Relaxed point defects in SrS (Fm-3m)

Each is one defect in a periodic cell, named by the atoms that it adds and removes. Nearby atoms may have rearranged, and its site needn't be the most stable one. Unless it was free, the lattice is the bulk crystal's, which may come from another functional.

Sr in place of one S atom (S26Sr28, charge +1, atomic moments summing to 0.3 μB), relaxed in r2SCAN:
54
Lattice="9.0645 0 -9.0645 0 9.0645 -9.0645 9.0645 9.0645 0" pbc="T T T"
Sr 15.142 15.141 -18.12
Sr 11.033 11.02 -16.164
S 9.141 9.125 -15.119
S 15.108 15.111 -15.101
Sr 18.117 15.102 -15.094
Sr 15.103 18.114 -15.092
Sr 6.056 6.057 -12.074
S 9.082 6.058 -12.071
S 6.06 9.085 -12.072
Sr 9.1 9.097 -12.066
Sr 12.072 12.072 -12.096
S 15.112 12.091 -12.084
Sr 18.115 12.108 -12.101
Sr 9.077 15.142 -12.053
S 12.095 15.112 -12.085
Sr 12.105 18.111 -12.094
S 12.131 9.021 -12.008
Sr 15.148 9.075 -12.048
S 9.026 12.13 -12.015
S 12.116 6.086 -9.078
S 6.109 12.127 -9.099
S 12.091 12.092 -9.095
Sr 15.095 12.108 -9.079
Sr 12.102 15.101 -9.078
S 9.163 3.054 -8.966
S 6.059 6.06 -9.049
Sr 9.082 6.086 -9.045
S 3.02 9.132 -8.981
Sr 6.068 9.095 -9.031
S 9.084 9.087 -9.048
Sr 12.1 9.083 -9.044
S 15.125 9.096 -9.04
Sr 9.085 12.103 -9.043
S 9.09 15.123 -9.044
Sr 12.021 12.027 -6.11
Sr 6.042 12.076 -6.057
S 5.902 3.012 -6.04
S 3.022 5.907 -6.041
Sr 6.045 6.043 -6.045
S 9.049 6.091 -6.014
Sr 12.087 6.066 -6.044
S 6.113 9.03 -6.003
S 12.095 9.038 -6.032
Sr 9.083 9.083 -6.032
S 9.034 12.092 -6.037
Sr 8.663 3.237 -5.806
Sr 3.261 8.681 -5.794
S 3.021 3.01 -3.164
Sr 6.043 3.03 -3.02
Sr 3.024 6.039 -3.018
S 6.045 6.048 -3.022
S 9.093 9.095 -3.006
Sr 3.249 3.236 -0.407
Sr 9.002 9.003 -0.063

Sr in place of one S atom (S26Sr28, charge -3, atomic moments summing to 0.3 μB), loosely relaxed in r2SCAN:
54
Lattice="9.0645 0 -9.0645 0 9.0645 -9.0645 9.0645 9.0645 0" pbc="T T T"
S 9.039 9.036 -15.127
Sr 12.082 11.999 -15.112
S 15.12 15.12 -15.111
S 9.055 6.032 -12.1
S 12.082 9.037 -12.085
S 6.032 9.055 -12.098
Sr 9.074 9.069 -12.118
Sr 15.08 9.066 -12.113
S 9.021 12.076 -12.066
S 15.124 12.077 -12.071
S 12.083 15.121 -12.073
Sr 15.08 15.088 -12.113
Sr 12.071 12.082 -11.91
S 9.023 3.013 -9.106
S 6.031 6.032 -9.075
Sr 9.069 6.023 -9.061
Sr 15.076 6.02 -9.057
S 12.067 6.057 -9.101
S 3.003 9.035 -9.091
Sr 12.072 9.049 -9.083
Sr 0.007 9.068 -9.06
Sr 6.011 9.069 -9.056
S 9.053 9.055 -9.077
S 15.096 9.057 -9.075
S 6.065 12.076 -9.108
Sr 9.051 12.076 -9.08
Sr 15.101 12.077 -9.081
S 9.054 15.099 -9.076
Sr 12.072 15.101 -9.081
S 12.071 12.074 -9.034
Sr 8.873 3.016 -6.054
S 3.011 5.956 -6.054
Sr 6.036 6.036 -6.052
S 9.029 6.056 -6.063
Sr 12.074 6.254 -6.056
Sr 3.01 8.79 -6.056
Sr 9.049 9.049 -6.058
Sr 15.102 9.049 -6.051
S 12.075 9.115 -6.055
Sr 6.222 12.082 -6.059
S 9.096 12.075 -6.059
Sr 12.078 12.072 -6.051
Sr 9.049 15.101 -6.058
S 5.996 3.011 -6.049
S 6.044 9.038 -6.047
S 3.016 3.012 -3.068
Sr 9.073 6.02 -3.053
Sr 6.035 3.011 -3.028
Sr 3.013 6.036 -3.028
S 6.032 6.034 -3.034
Sr 12.078 9.05 -3.027
S 9.054 9.057 -3.034
Sr 9.05 12.077 -3.027
Sr 3.012 3.017 -0.189

One Sr vacancy (S64Sr63, charge -2), relaxed in r2SCAN:
127
Lattice="-12.086 0 12.086 0 12.086 12.086 -12.086 12.086 0" pbc="T T T"
Sr -2.955 2.955 0
Sr -6.043 6.043 0
Sr -9.131 9.131 0
Sr -2.955 0 2.955
S -3.029 3.029 3.029
Sr 0 2.955 2.955
S -6.043 6.043 3.026
Sr -12.086 9.131 2.955
S -9.057 9.057 3.028
Sr -9.132 12.086 2.954
S -12.086 12.086 3.179
Sr -6.043 0 6.043
S -6.043 3.026 6.043
Sr -12.086 6.043 6.043
S -9.06 6.043 6.043
Sr -6.043 6.043 6.043
S -3.026 6.043 6.043
Sr 0 6.043 6.043
Sr -15.099 9.073 6.035
Sr -9.073 9.073 6.035
S -6.043 9.06 6.043
Sr -6.043 12.086 6.043
Sr -15.099 15.099 6.035
Sr -9.073 15.099 6.035
S -12.086 9.052 6.051
S -15.12 12.086 6.051
Sr -12.086 12.086 6.058
S -9.052 12.086 6.051
S -12.086 15.12 6.051
Sr -9.131 0 9.131
Sr -12.086 2.955 9.131
S -9.057 3.029 9.057
Sr -15.099 6.035 9.073
Sr -9.073 6.035 9.073
S -6.043 6.043 9.059
S -12.086 6.051 9.052
Sr -18.137 9.073 9.073
S -15.108 9.064 9.064
Sr -12.086 9.061 9.061
S -9.064 9.064 9.064
Sr -6.035 9.073 9.073
S -3.029 9.057 9.057
Sr 0 9.131 9.131
S -18.121 12.086 9.052
Sr -15.111 12.086 9.061
S -12.086 12.086 9.081
Sr -9.061 12.086 9.06
S -6.051 12.086 9.052
Sr -2.954 12.086 9.132
Sr -18.137 15.099 9.073
S -15.108 15.108 9.064
Sr -12.086 15.111 9.061
S -9.064 15.108 9.064
Sr -6.035 15.099 9.073
Sr -15.099 18.137 9.073
S -12.086 18.121 9.052
Sr -9.073 18.137 9.073
Sr -9.131 2.955 12.086
S -12.086 3.179 12.086
Sr -6.043 6.043 12.086
S -15.12 6.051 12.086
Sr -12.086 6.058 12.086
S -9.052 6.051 12.086
S -18.121 9.052 12.086
Sr -15.111 9.061 12.086
S -12.086 9.081 12.086
Sr -9.061 9.061 12.086
S -6.051 9.052 12.086
Sr -2.955 9.131 12.086
S -20.993 12.086 12.086
Sr -18.114 12.086 12.086
S -15.091 12.086 12.086
Sr -12.086 12.086 12.086
S -9.081 12.086 12.086
Sr -6.058 12.086 12.086
S -3.179 12.086 12.086
S -18.121 15.12 12.086
Sr -15.111 15.111 12.086
S -12.086 15.091 12.086
Sr -9.061 15.111 12.086
S -6.051 15.12 12.086
S -15.12 18.121 12.086
Sr -12.086 18.114 12.086
S -9.052 18.121 12.086
S -12.086 20.993 12.086
Sr -15.099 6.035 15.099
Sr -9.073 6.035 15.099
S -12.086 6.051 15.12
Sr -18.137 9.073 15.099
S -15.108 9.064 15.108
Sr -12.086 9.061 15.111
S -9.064 9.064 15.108
Sr -6.035 9.073 15.099
S -18.121 12.086 15.12
Sr -15.112 12.086 15.111
S -12.086 12.086 15.091
Sr -9.061 12.086 15.111
S -6.051 12.086 15.12
S -21.144 15.114 15.114
Sr -18.137 15.099 15.099
S -15.108 15.108 15.108
Sr -12.086 15.111 15.111
S -9.064 15.108 15.108
Sr -6.035 15.099 15.099
S -18.129 18.129 15.112
Sr -15.099 18.137 15.099
S -12.086 18.121 15.12
Sr -9.073 18.137 15.099
S -15.115 21.143 15.115
Sr -15.099 9.073 18.137
S -12.086 9.052 18.121
Sr -9.073 9.073 18.137
S -15.12 12.086 18.121
Sr -12.086 12.086 18.114
S -9.052 12.086 18.121
S -18.129 15.112 18.129
Sr -15.099 15.099 18.137
S -12.086 15.12 18.121
Sr -9.073 15.099 18.137
S -21.146 18.129 18.129
Sr -18.129 18.129 18.129
S -15.112 18.129 18.129
S -18.129 21.145 18.129
S -12.086 12.086 20.993
S -15.115 15.115 21.143
S -18.129 18.129 21.145
S -21.143 21.143 21.143
